Relaxed crystal structures

CaVO(AsO4) (P21), relaxed in r2SCAN:
{"group": "P2_1", "cell": {"a": 5.813, "b": 8.948, "c": 7.577, "beta": 89.85}, "sites": [["Ca", "2a", 0.2249, 0, 0.1554], ["Ca", "2a", 0.272, 0.8303, 0.6667], ["V", "2a", 0.0145, 0.6578, 0.2576], ["V", "2a", 0.508, 0.1667, 0.7554], ["As", "2a", 0.232, 0.462, 0.5998], ["As", "2a", 0.2691, 0.3595, 0.0946], ["O", "2a", -0.0003, 0.3488, 0.5792], ["O", "2a", 0.0153, 0.4494, 0.1251], ["O", "2a", 0.1647, 0.581, 0.7627], ["O", "2a", 0.2428, 0.2481, 0.9128], ["O", "2a", 0.2456, 0.7518, 0.1173], ["O", "2a", 0.2565, 0.0858, 0.6377], ["O", "2a", 0.2579, 0.5763, 0.4183], ["O", "2a", 0.3392, 0.2424, 0.2589], ["O", "2a", 0.4902, 0.3752, 0.622], ["O", "2a", 0.4936, 0.4801, 0.081]]}

LiSiAsO5 (P321), relaxed in r2SCAN:
{"group": "P321", "cell": {"a": 4.838, "c": 8.434}, "sites": [["Li", "2d", "1/3", "2/3", 0.1866], ["As", "2d", "1/3", "2/3", 0.8777], ["Si", "2c", 0, 0, 0.31], ["O", "3e", 0.3798, 0, 0], ["O", "6g", 0.9486, 0.6567, 0.2512], ["O", "1b", 0, 0, 0.5]]}

AlSiAsO5 (C2/c), relaxed in r2SCAN:
{"group": "C2/c", "cell": {"a": 8.169, "b": 4.68, "c": 21.782, "beta": 103.33}, "sites": [["Al", "8f", 0.3336, 0.0001, -0.0001], ["Si", "8f", 0.0468, -0.0012, 0.0765], ["As", "8f", 0.294, 0.9584, 0.2064], ["O", "8f", 0.2735, 0.5932, 0.2267], ["O", "8f", 0.0921, -0.0047, 0.1526], ["O", "8f", 0.0299, 0.3291, 0.0491], ["O", "8f", 0.1956, 0.8353, 0.0495], ["O", "8f", 0.8654, 0.8354, 0.0496]]}

Li2Ge2(AsO6)(AsO4) (R3), relaxed in r2SCAN:
{"group": "R3", "cell": {"a": 4.859, "c": 27.684}, "sites": [["Li", "3a", 0, 0, 0.3011], ["Li", "3a", 0, 0, 0.7988], ["Ge", "3a", 0, 0, 0.6996], ["Ge", "3a", 0, 0, 0.4462], ["As", "3a", 0, 0, 0.0348], ["As", "3a", 0, 0, 0.177], ["O", "3a", 0, 0, 0.2351], ["O", "9b", 0.3224, 0.0321, 0.0014], ["O", "9b", 0.6711, 0.0075, 0.0755], ["O", "9b", 0.311, 0.9657, 0.1538]]}

AlSiAsO5 (C2/m), relaxed in r2SCAN:
{"group": "C2/m", "cell": {"a": 4.719, "b": 8.112, "c": 11.203, "beta": 91.17}, "sites": [["Al", "4g", 0, 0.3331, 0], ["Si", "4i", 0.0087, 0, 0.1445], ["As", "4i", 0.8003, 0, 0.4125], ["O", "4i", 0.0322, 0, 0.2881], ["O", "4h", 0, 0.1489, 0.5], ["O", "4i", 0.3343, 0, 0.0933], ["O", "8j", 0.8398, 0.1647, 0.0935]]}

AlSiAsO5 (P-1), relaxed in r2SCAN:
{"group": "P-1", "cell": {"a": 4.708, "b": 4.699, "c": 10.958, "alpha": 78.72, "beta": 91.67, "gamma": 120.48}, "sites": [["Al", "2i", 0.3337, 0.6663, 0.0001], ["Si", "2i", 0.9684, 0.915, 0.1515], ["As", "2i", 0.7906, 0.9764, 0.4099], ["O", "2i", 0.9434, 0.8328, 0.3021], ["O", "2i", 0.1936, 0.2919, 0.4515], ["O", "2i", 0.3081, 0.9437, 0.098], ["O", "2i", 0.978, 0.2744, 0.0982], ["O", "2i", 0.6496, 0.6149, 0.0975]]}

Li2Ge2(AsO6)(AsO4) (C2/m), relaxed in r2SCAN:
{"group": "C2/m", "cell": {"a": 4.945, "b": 14.06, "c": 5.295, "beta": 111.65}, "sites": [["Li", "2a", 0, 0, 0], ["Li", "2d", 0, 0.5, 0.5], ["Ge", "4g", 0, 0.1956, 0], ["As", "4g", 0, 0.4017, 0], ["O", "4i", 0.7086, 0, 0.2159], ["O", "8j", 0.2671, 0.1041, 0.1954], ["O", "8j", 0.7419, 0.198, 0.1967]]}

Li2Ge2(AsO6)(AsO4) (P-1), relaxed in r2SCAN:
{"group": "P-1", "cell": {"a": 4.88, "b": 7.435, "c": 6.087, "alpha": 63.69, "beta": 121.76, "gamma": 108.92}, "sites": [["Li", "2i", 0.2066, 0.891, 0.3891], ["Ge", "2i", 0.1993, 0.3869, 0.0077], ["As", "2i", 0.5988, 0.1937, -0.0032], ["O", "2i", 0.7454, 0.9457, 0.2127], ["O", "2i", 0.4248, 0.1627, 0.22], ["O", "2i", 0.1846, 0.7361, 0.199], ["O", "2i", 0.9692, 0.3452, 0.2012], ["O", "2i", 0.5765, 0.5597, 0.1966]]}

LiSiAsO5 (P-1), relaxed in r2SCAN:
{"group": "P-1", "cell": {"a": 4.667, "b": 7.294, "c": 6.211, "alpha": 62.13, "beta": 121.83, "gamma": 108.36}, "sites": [["Li", "2i", 0.2236, 0.8738, 0.3943], ["Si", "2i", 0.1993, 0.3925, 0.0042], ["As", "2i", 0.6009, 0.1954, 0.9991], ["O", "2i", 0.7515, 0.9373, 0.2137], ["O", "2i", 0.417, 0.1676, 0.2132], ["O", "2i", 0.1679, 0.7231, 0.1908], ["O", "2i", 0.9825, 0.3501, 0.1915], ["O", "2i", 0.5793, 0.5468, 0.187]]}

LiPtAsO5 (P-1), relaxed in r2SCAN:
{"group": "P-1", "cell": {"a": 5.165, "b": 7.662, "c": 6.264, "alpha": 63.43, "beta": 126.76, "gamma": 109.28}, "sites": [["Li", "2i", 0.21, 0.9064, 0.3631], ["Pt", "2i", 0.2018, 0.3916, 0.0074], ["As", "2i", 0.5968, 0.188, -0.0008], ["O", "2i", 0.7583, 0.9463, 0.2225], ["O", "2i", 0.4471, 0.154, 0.2219], ["O", "2i", 0.2184, 0.7519, 0.1982], ["O", "2i", 0.9862, 0.3453, 0.2084], ["O", "2i", 0.598, 0.5673, 0.2039]]}

LiPtAsO5 (P-1), relaxed in r2SCAN:
{"group": "P-1", "cell": {"a": 5.263, "b": 5.43, "c": 7.104, "alpha": 104.79, "beta": 101.67, "gamma": 108.62}, "sites": [["Li", "2i", 0.6563, 0.2781, 0.1995], ["Pt", "1a", 0, 0, 0], ["Pt", "1b", 0, 0, 0.5], ["As", "2i", 0.3156, 0.6834, 0.262], ["O", "2i", 0.5984, 0.795, 0.4757], ["O", "2i", 0.0251, 0.6443, 0.3428], ["O", "2i", 0.3162, 0.3755, 0.1271], ["O", "2i", 0.3018, 0.8619, 0.0944], ["O", "2i", 0.8575, 0.0541, 0.2412]]}

LiPtAsO5 (P-1), relaxed in r2SCAN:
{"group": "P-1", "cell": {"a": 5.126, "b": 14.521, "c": 5.196, "alpha": 71.3, "beta": 76.11, "gamma": 89.59}, "sites": [["Li", "2i", 0.6564, 0.0994, 0.3579], ["Li", "2i", 0.8571, 0.1908, 0.6365], ["Pt", "2i", 0.7503, 0.3376, 0.0099], ["Pt", "2i", 0.2506, 0.4458, 0.0012], ["As", "2i", 0.2452, 0.045, 0.0051], ["As", "2i", 0.2556, 0.2348, 0.0034], ["O", "2i", 0.8841, 0.0138, 0.2076], ["O", "2i", 0.6099, 0.0608, 0.7815], ["O", "2i", 0.3208, 0.1158, 0.2212], ["O", "2i", 0.1808, 0.1675, 0.7871], ["O", "2i", 0.9041, 0.2188, 0.2245], ["O", "2i", 0.6026, 0.2652, 0.8046], ["O", "2i", 0.36, 0.3139, 0.2116], ["O", "2i", 0.1395, 0.3583, 0.8027], ["O", "2i", 0.864, 0.4236, 0.2113], ["O", "2i", 0.6394, 0.4688, 0.7954]]}

LiPtAsO5 (C2/c), relaxed in r2SCAN:
{"group": "C2/c", "cell": {"a": 5.166, "b": 14.459, "c": 9.817, "beta": 105.69}, "sites": [["Li", "8f", 0.1009, 0.9364, 0.4312], ["Pt", "4e", 0, 0.1387, 0.25], ["Pt", "4e", 0, 0.7455, 0.25], ["As", "4e", 0, 0.536, 0.25], ["As", "4e", 0, 0.3481, 0.25], ["O", "8f", 0.4332, 0.9432, 0.3612], ["O", "8f", 0.8522, 0.0446, 0.359], ["O", "8f", 0.8491, 0.8407, 0.3522], ["O", "8f", 0.389, 0.1361, 0.3526], ["O", "8f", 0.3892, 0.7467, 0.3542]]}
